Relaxed structures: P-4m2 InGaP2(112) [zincblende (110)] on F-43m DyNiSb(110)

2 cells of InGaP2(112) on 3 of DyNiSb(110), with [11-1] along [1-1-2]; the film is strained by −3.3% and −3.9% in the plane and +2.6% along its normal. The learned potential PET-MAD placed the film on the substrate, for up to three pairs of terminations. DFT then relaxed up to 6 Å on each side of the interface, with the rest of the substrate held and the rest of the film rigid, and the same atoms of each slab alone.

The interface (30 Dy, 22 Ga, 22 In, 30 Ni, 44 P and 30 Sb atoms), relaxed in r2SCAN+rVV10:
178
Lattice="4.4503 6.2937 0 -8.9006 6.2937 0 0 0 57.6" pbc="T T F"
Dy -2.228 3.194 7.127
Dy 2.222 3.194 7.127
Sb -6.675 6.357 7.068
Sb -2.225 6.357 7.068
Sb 2.225 6.357 7.068
Dy -2.228 9.488 7.127
Ni -0.004 1.507 7.32
Ni -4.454 7.801 7.32
Ni -0.003 7.801 7.32
Sb -4.452 3.159 9.359
Sb -0.002 3.159 9.359
Ni -2.225 4.696 9.377
Ni 2.225 4.696 9.377
Dy -4.45 6.29 9.382
Dy 0 6.29 9.382
Sb -4.452 9.453 9.359
Ni -2.225 10.99 9.377
Dy -4.45 12.584 9.382
Ni 0 1.573 11.613
Dy -2.225 3.147 11.613
Dy 2.225 3.147 11.613
Sb -6.675 6.294 11.613
Sb -2.225 6.294 11.613
Sb 2.225 6.294 11.613
Ni -4.45 7.867 11.613
Ni 0 7.867 11.613
Dy -2.225 9.441 11.613
Dy 0 0 13.838
Sb -4.45 3.147 13.838
Sb 0 3.147 13.838
Ni -6.675 4.72 13.838
Ni -2.225 4.72 13.838
Ni 2.225 4.72 13.838
Dy -4.45 6.294 13.838
Dy 0 6.294 13.838
Sb -4.45 9.441 13.838
Ni 0 1.573 16.063
Dy -2.225 3.147 16.063
Dy 2.225 3.147 16.063
Sb -6.675 6.294 16.063
Sb -2.225 6.294 16.063
Sb 2.225 6.294 16.063
Ni -4.45 7.867 16.063
Ni 0 7.867 16.063
Dy -2.225 9.441 16.063
Dy 0 0 18.288
Sb -4.45 3.147 18.288
Sb 0 3.147 18.288
Ni -6.675 4.72 18.288
Ni -2.225 4.72 18.288
Ni 2.225 4.72 18.288
Dy -4.45 6.294 18.288
Dy 0 6.294 18.288
Sb -4.45 9.441 18.288
Ni 0 1.573 20.513
Dy -2.225 3.147 20.513
Dy 2.225 3.147 20.513
Sb -6.675 6.294 20.513
Sb -2.225 6.294 20.513
Sb 2.225 6.294 20.513
Ni -4.45 7.867 20.513
Ni 0 7.867 20.513
Dy -2.225 9.441 20.513
Sb 0.006 3.137 22.707
Ni -6.66 4.715 22.719
Ni -2.214 4.716 22.726
Ni 2.218 4.723 22.718
Dy -4.418 6.29 22.734
Sb -4.434 9.431 22.736
Sb 0.003 9.433 22.741
Dy -4.454 12.575 22.743
Dy -0.021 6.295 22.763
Dy -2.18 3.117 24.907
Dy 2.202 3.127 24.916
Sb -6.616 6.328 24.935
Ni -0.006 1.544 24.952
Sb 2.167 6.272 24.965
Ni -4.409 7.844 24.952
Dy -2.196 9.479 24.965
Sb -2.231 6.291 25.06
Ni -0.008 7.862 25.068
Sb -4.348 3.27 27.033
Ni 2.083 4.719 27.001
Sb -4.35 9.45 27.002
Ni -2.241 4.704 27.141
Dy -4.47 12.479 27.116
Sb -0.055 3.105 27.177
Dy 0.006 6.282 27.438
Dy -4.664 6.44 27.458
Ni -2.178 10.543 28.127
P -2.556 5.504 29.184
In 2.648 4.617 29.429
P -6.11 8.313 29.445
In -2.436 8.125 29.465
P 0.162 8.369 29.529
P -3.653 11.598 29.577
Ga 0.576 1.475 29.656
Ga -4.746 4.442 29.792
In -1.087 4.771 31.316
P -0.914 2.235 31.354
Ga 1.379 7.629 31.525
P 1.407 5.307 31.576
In -5.398 7.754 31.742
P -5.414 5.276 31.838
Ga -3.171 10.928 31.823
P -3.068 8.607 31.858
P 0.291 8.398 33.529
In 0.086 1.613 33.618
P -4.375 11.711 33.646
Ga 2.34 4.624 33.663
P -1.833 5.421 33.702
Ga -1.947 7.747 33.715
In -4.145 4.567 33.818
P -6.442 8.605 33.834
Ga -0.891 4.644 35.749
P 1.325 5.345 35.654
Ga -5.341 7.791 35.749
P -3.125 8.492 35.654
In 1.288 7.816 35.756
In -3.162 10.963 35.756
P -0.823 2.322 35.851
P -5.273 5.469 35.851
P -1.998 5.365 37.712
P -6.448 8.512 37.712
Ga 0.236 1.518 37.807
Ga -4.214 4.665 37.807
In 2.416 4.69 37.813
In -2.035 7.837 37.813
P 0.304 8.637 37.908
P -4.146 11.783 37.908
P -0.871 2.239 39.769
P -5.321 5.386 39.769
In -0.908 4.71 39.871
Ga 1.363 7.832 39.864
In -5.358 7.857 39.871
Ga -3.087 10.979 39.864
P 1.432 5.51 39.966
P -3.019 8.657 39.966
P 0.256 8.553 41.827
P -4.194 11.7 41.827
In 0.219 1.584 41.928
In -4.231 4.731 41.928
Ga 2.491 4.706 41.922
Ga -1.96 7.853 41.922
P -1.892 5.531 42.023
P -6.342 8.678 42.023
P 1.383 5.427 43.884
P -3.067 8.574 43.884
Ga -0.833 4.726 43.98
Ga -5.283 7.873 43.98
In 1.347 7.898 43.986
In -3.104 11.045 43.986
P -0.764 2.405 44.081
P -5.215 5.551 44.081
Ga 0.321 1.588 46.004
Ga -4.129 4.735 46.004
In 2.474 4.746 46.012
P -1.902 5.417 45.976
In -1.976 7.893 46.012
P -6.352 8.564 45.976
P 0.366 8.702 46.151
P -4.085 11.849 46.151
P -0.825 2.316 47.945
P -5.275 5.463 47.945
Ga 1.418 7.904 48.139
Ga -3.032 11.05 48.139
In -0.853 4.789 48.222
P 1.504 5.577 48.172
In -5.303 7.936 48.222
P -2.946 8.724 48.172
Ga 2.893 4.559 49.722
Ga -1.557 7.705 49.722
In 0.556 1.392 49.774
In -3.894 4.539 49.774
P 0.54 8.423 50.293
P -3.91 11.57 50.293
P -1.77 5.562 50.495
P -6.221 8.709 50.495

The strained slab of P-4m2 InGaP2(112) [zincblende (110)] alone (22 Ga, 22 In and 44 P atoms), relaxed in r2SCAN+rVV10:
88
Lattice="4.4503 6.2937 0 -8.9006 6.2937 0 0 0 34.56" pbc="T T F"
P -1.964 5.202 6.636
P -6.414 8.349 6.636
P 0.585 8.376 6.841
P -3.865 11.523 6.841
In 2.762 4.405 7.343
In -1.688 7.552 7.343
Ga 0.544 1.15 7.435
Ga -3.906 4.296 7.435
In -0.922 4.608 8.901
In -5.373 7.755 8.901
P -0.884 2.121 8.982
P -5.334 5.268 8.982
Ga 1.339 7.715 8.999
Ga -3.111 10.862 8.999
P 1.425 5.395 9.184
P -3.025 8.542 9.184
P 0.248 8.436 10.994
P -4.202 11.582 10.994
In 0.239 1.474 11.137
In -4.211 4.621 11.137
Ga 2.487 4.562 11.133
Ga -1.963 7.709 11.133
P -1.853 5.382 11.157
P -6.303 8.528 11.157
P 1.369 5.304 13.066
P -3.081 8.451 13.066
Ga -0.847 4.604 13.162
Ga -5.297 7.75 13.162
In 1.332 7.775 13.168
In -3.118 10.922 13.168
P -0.779 2.282 13.263
P -5.229 5.429 13.263
P -1.954 5.325 15.124
P -6.404 8.472 15.124
Ga 0.28 1.477 15.219
Ga -4.17 4.624 15.219
In 2.459 4.649 15.226
In -1.991 7.796 15.226
P 0.348 8.596 15.321
P -4.102 11.743 15.321
P -0.827 2.199 17.181
P -5.277 5.345 17.181
In -0.864 4.67 17.283
In -5.314 7.817 17.283
Ga 1.407 7.791 17.277
Ga -3.043 10.938 17.277
P 1.475 5.47 17.378
P -2.975 8.617 17.378
P 0.3 8.513 19.239
P -4.15 11.66 19.239
In 0.263 1.544 19.341
In -4.187 4.69 19.341
Ga 2.534 4.665 19.334
Ga -1.916 7.812 19.334
P -1.848 5.49 19.436
P -6.298 8.637 19.436
P 1.427 5.386 21.297
P -3.023 8.533 21.297
Ga -0.789 4.686 21.392
Ga -5.239 7.832 21.392
In 1.39 7.858 21.398
In -3.06 11.005 21.398
P -0.721 2.364 21.493
P -5.171 5.511 21.493
Ga 0.365 1.548 23.416
Ga -4.085 4.694 23.416
In 2.518 4.705 23.424
P -1.858 5.377 23.388
In -1.933 7.852 23.424
P -6.309 8.524 23.388
P 0.409 8.662 23.563
P -4.041 11.808 23.563
P -0.781 2.275 25.358
P -5.231 5.422 25.358
In -0.809 4.748 25.635
P 1.548 5.537 25.584
In -5.259 7.895 25.635
Ga 1.462 7.863 25.551
P -2.902 8.683 25.584
Ga -2.988 11.01 25.551
Ga 2.937 4.518 27.135
Ga -1.513 7.665 27.135
In 0.6 1.351 27.186
In -3.85 4.498 27.186
P 0.584 8.383 27.706
P -3.866 11.529 27.706
P -1.727 5.522 27.908
P -6.177 8.668 27.908
